Relaxed surfaces of GaAl12 (R-3m)

Miller indices refer to the conventional cell with roughly a = 2.8 Å, c = 90.1 Å. A slab's termination, or an adsorbate's site, needn't be the most stable one. Unless it was free, the lattice is the bulk crystal's, which may come from another functional.

A (0001) slab (12 Al and 1 Ga atoms), relaxed in r2SCAN with the first 7 atoms held:
13
Lattice="2.8365 0 0 -1.4183 2.4565 0 0 0 41.4911" pbc="T T F"
Ga 0 0 5.683
Al 0 1.638 8.036
Al 1.418 0.819 10.328
Al 0 0 12.627
Al 0 1.638 14.92
Al 1.418 0.819 17.214
Al 0 0 19.507
Al 0 1.638 21.802
Al 1.418 0.819 24.095
Al 0 0 26.389
Al 0 1.638 28.682
Al 1.418 0.819 30.963
Al 0 0 33.279

A (0001) slab with F added as an adsorbate (84 Al, 1 F and 7 Ga atoms), relaxed in r2SCAN with the first 49 atoms held:
92
Lattice="-1.4183 7.3695 0 -7.0913 2.4565 0 0 0 41.4911" pbc="T T F"
Ga 0 0 5.683
Ga -4.255 2.456 5.683
Ga -1.418 2.456 5.683
Ga -5.673 4.913 5.683
Ga -2.837 4.913 5.683
Ga -7.091 7.369 5.683
Ga -4.255 7.369 5.683
Al -2.837 1.638 8.036
Al -7.091 4.094 8.036
Al -4.255 4.094 8.036
Al -1.418 4.094 8.036
Al -5.673 6.551 8.036
Al -2.837 6.551 8.036
Al -7.091 9.007 8.036
Al -1.418 0.819 10.328
Al -5.673 3.275 10.328
Al -2.837 3.275 10.328
Al -7.091 5.732 10.328
Al -4.255 5.732 10.328
Al -1.418 5.732 10.328
Al -5.673 8.188 10.328
Al 0 0 12.627
Al -4.255 2.456 12.627
Al -1.418 2.456 12.627
Al -5.673 4.913 12.627
Al -2.837 4.913 12.627
Al -7.091 7.369 12.627
Al -4.255 7.369 12.627
Al -2.837 1.638 14.92
Al -7.091 4.094 14.92
Al -4.255 4.094 14.92
Al -1.418 4.094 14.92
Al -5.673 6.551 14.92
Al -2.837 6.551 14.92
Al -7.091 9.007 14.92
Al -1.418 0.819 17.214
Al -5.673 3.275 17.214
Al -2.837 3.275 17.214
Al -7.091 5.732 17.214
Al -4.255 5.732 17.214
Al -1.418 5.732 17.214
Al -5.673 8.188 17.214
Al 0 0 19.507
Al -4.255 2.456 19.507
Al -1.418 2.456 19.507
Al -5.673 4.913 19.507
Al -2.837 4.913 19.507
Al -7.091 7.369 19.507
Al -4.255 7.369 19.507
Al -2.837 1.637 21.813
Al -7.091 4.095 21.814
Al -4.255 4.095 21.813
Al -1.418 4.094 21.813
Al -5.673 6.551 21.813
Al -2.837 6.551 21.814
Al -7.091 9.007 21.814
Al -1.419 0.82 24.102
Al -5.672 3.276 24.102
Al -2.837 3.275 24.098
Al -7.092 5.731 24.102
Al -4.254 5.732 24.102
Al -1.419 5.73 24.102
Al -5.673 8.189 24.102
Al 0 0 26.391
Al -4.254 2.456 26.397
Al -1.419 2.458 26.397
Al -5.673 4.913 26.394
Al -2.837 4.912 26.397
Al -7.092 7.369 26.394
Al -4.255 7.37 26.394
Al -2.827 1.635 28.718
Al -7.093 4.096 28.703
Al -4.262 4.087 28.718
Al -1.42 4.104 28.718
Al -2.837 6.549 28.703
Al -5.673 6.551 28.708
Al -7.089 9.008 28.703
Al -1.393 0.803 31.009
Al -5.699 3.261 31.009
Al -2.837 3.275 30.979
Al -7.098 5.736 30.973
Al -4.255 5.724 30.973
Al -1.417 5.761 31.009
Al -5.666 8.192 30.973
Al -4.253 2.456 33.292
Al -1.419 2.458 33.292
Al -5.685 4.921 33.288
Al -2.838 4.912 33.292
Al -7.078 7.376 33.288
Al -4.256 7.355 33.288
Al 0 0 33.75
F 0 0 35.429

A (0001) slab with F added as an adsorbate (84 Al, 1 F and 7 Ga atoms), relaxed in r2SCAN with the first 49 atoms held:
92
Lattice="-1.4183 7.3695 0 -7.0913 2.4565 0 0 0 41.4911" pbc="T T F"
Ga 0 0 5.683
Ga -4.255 2.456 5.683
Ga -1.418 2.456 5.683
Ga -5.673 4.913 5.683
Ga -2.837 4.913 5.683
Ga -7.091 7.369 5.683
Ga -4.255 7.369 5.683
Al -2.837 1.638 8.036
Al -7.091 4.094 8.036
Al -4.255 4.094 8.036
Al -1.418 4.094 8.036
Al -5.673 6.551 8.036
Al -2.837 6.551 8.036
Al -7.091 9.007 8.036
Al -1.418 0.819 10.328
Al -5.673 3.275 10.328
Al -2.837 3.275 10.328
Al -7.091 5.732 10.328
Al -4.255 5.732 10.328
Al -1.418 5.732 10.328
Al -5.673 8.188 10.328
Al 0 0 12.627
Al -4.255 2.456 12.627
Al -1.418 2.456 12.627
Al -5.673 4.913 12.627
Al -2.837 4.913 12.627
Al -7.091 7.369 12.627
Al -4.255 7.369 12.627
Al -2.837 1.638 14.92
Al -7.091 4.094 14.92
Al -4.255 4.094 14.92
Al -1.418 4.094 14.92
Al -5.673 6.551 14.92
Al -2.837 6.551 14.92
Al -7.091 9.007 14.92
Al -1.418 0.819 17.214
Al -5.673 3.275 17.214
Al -2.837 3.275 17.214
Al -7.091 5.732 17.214
Al -4.255 5.732 17.214
Al -1.418 5.732 17.214
Al -5.673 8.188 17.214
Al 0 0 19.507
Al -4.255 2.456 19.507
Al -1.418 2.456 19.507
Al -5.673 4.913 19.507
Al -2.837 4.913 19.507
Al -7.091 7.369 19.507
Al -4.255 7.369 19.507
Al -2.836 1.639 21.811
Al -7.093 4.094 21.81
Al -4.255 4.093 21.811
Al -1.419 4.095 21.81
Al -2.835 6.549 21.809
Al -5.672 6.55 21.809
Al -7.092 9.007 21.809
Al -1.418 0.816 24.093
Al -5.675 3.274 24.096
Al -2.836 3.274 24.094
Al -7.092 5.731 24.097
Al -4.254 5.73 24.098
Al -1.418 5.73 24.093
Al -5.673 8.185 24.096
Al -4.25 2.448 26.378
Al -7.09 2.458 26.383
Al -1.425 2.453 26.384
Al -5.672 4.909 26.385
Al -2.838 4.91 26.383
Al -7.097 7.367 26.386
Al -4.255 7.37 26.386
Al -2.839 1.633 28.709
Al -7.098 4.09 28.697
Al -4.248 4.07 28.686
Al -1.427 4.086 28.706
Al -5.681 6.549 28.69
Al -2.835 6.55 28.695
Al -7.089 9.001 28.694
Al -4.262 5.708 30.91
Al -1.433 0.839 30.988
Al -5.688 3.279 30.973
Al -2.834 3.263 31.021
Al -7.082 5.741 30.974
Al -1.405 5.751 30.957
Al -5.671 8.209 30.986
Al -2.807 4.953 33.207
Al -4.288 7.183 33.176
Al -5.68 4.853 33.308
Al -7.087 7.368 33.314
Al -1.445 7.378 33.311
Al -4.302 2.463 33.353
Al -1.369 2.474 33.357
F -2.835 2.242 34.546

A (0001) slab (84 Al and 7 Ga atoms), relaxed in r2SCAN with the first 49 atoms held:
91
Lattice="-1.4183 7.3695 0 -7.0913 2.4565 0 0 0 41.4911" pbc="T T F"
Ga 0 0 5.683
Ga -4.255 2.456 5.683
Ga -1.418 2.456 5.683
Ga -5.673 4.913 5.683
Ga -2.837 4.913 5.683
Ga -7.091 7.369 5.683
Ga -4.255 7.369 5.683
Al -2.837 1.638 8.036
Al -7.091 4.094 8.036
Al -4.255 4.094 8.036
Al -1.418 4.094 8.036
Al -5.673 6.551 8.036
Al -2.837 6.551 8.036
Al -7.091 9.007 8.036
Al -1.418 0.819 10.328
Al -5.673 3.275 10.328
Al -2.837 3.275 10.328
Al -7.091 5.732 10.328
Al -4.255 5.732 10.328
Al -1.418 5.732 10.328
Al -5.673 8.188 10.328
Al 0 0 12.627
Al -4.255 2.456 12.627
Al -1.418 2.456 12.627
Al -5.673 4.913 12.627
Al -2.837 4.913 12.627
Al -7.091 7.369 12.627
Al -4.255 7.369 12.627
Al -2.837 1.638 14.92
Al -7.091 4.094 14.92
Al -4.255 4.094 14.92
Al -1.418 4.094 14.92
Al -5.673 6.551 14.92
Al -2.837 6.551 14.92
Al -7.091 9.007 14.92
Al -1.418 0.819 17.214
Al -5.673 3.275 17.214
Al -2.837 3.275 17.214
Al -7.091 5.732 17.214
Al -4.255 5.732 17.214
Al -1.418 5.732 17.214
Al -5.673 8.188 17.214
Al 0 0 19.507
Al -4.255 2.456 19.507
Al -1.418 2.456 19.507
Al -5.673 4.913 19.507
Al -2.837 4.913 19.507
Al -7.091 7.369 19.507
Al -4.255 7.369 19.507
Al -2.837 1.638 21.812
Al -7.091 4.094 21.812
Al -4.255 4.094 21.812
Al -1.418 4.094 21.812
Al -5.673 6.551 21.812
Al -2.836 6.551 21.812
Al -7.091 9.007 21.812
Al -1.418 0.819 24.096
Al -5.673 3.275 24.096
Al -2.837 3.275 24.097
Al -7.091 5.732 24.096
Al -4.255 5.732 24.096
Al -1.418 5.732 24.096
Al -5.673 8.188 24.096
Al 0 0 26.386
Al -4.255 2.457 26.386
Al -1.418 2.456 26.386
Al -5.673 4.913 26.386
Al -2.836 4.913 26.386
Al -7.091 7.369 26.386
Al -4.255 7.369 26.386
Al -2.837 1.638 28.704
Al -7.091 4.094 28.704
Al -4.255 4.095 28.704
Al -1.418 4.094 28.704
Al -5.673 6.551 28.704
Al -2.836 6.551 28.704
Al -7.091 9.007 28.704
Al -1.419 0.819 30.979
Al -5.672 3.276 30.979
Al -2.837 3.275 30.978
Al -7.091 5.732 30.979
Al -4.255 5.732 30.979
Al -1.418 5.731 30.979
Al -5.673 8.188 30.979
Al 0 0 33.308
Al -4.255 2.456 33.308
Al -1.418 2.457 33.308
Al -5.673 4.913 33.308
Al -2.837 4.913 33.308
Al -7.091 7.369 33.308
Al -4.255 7.37 33.308
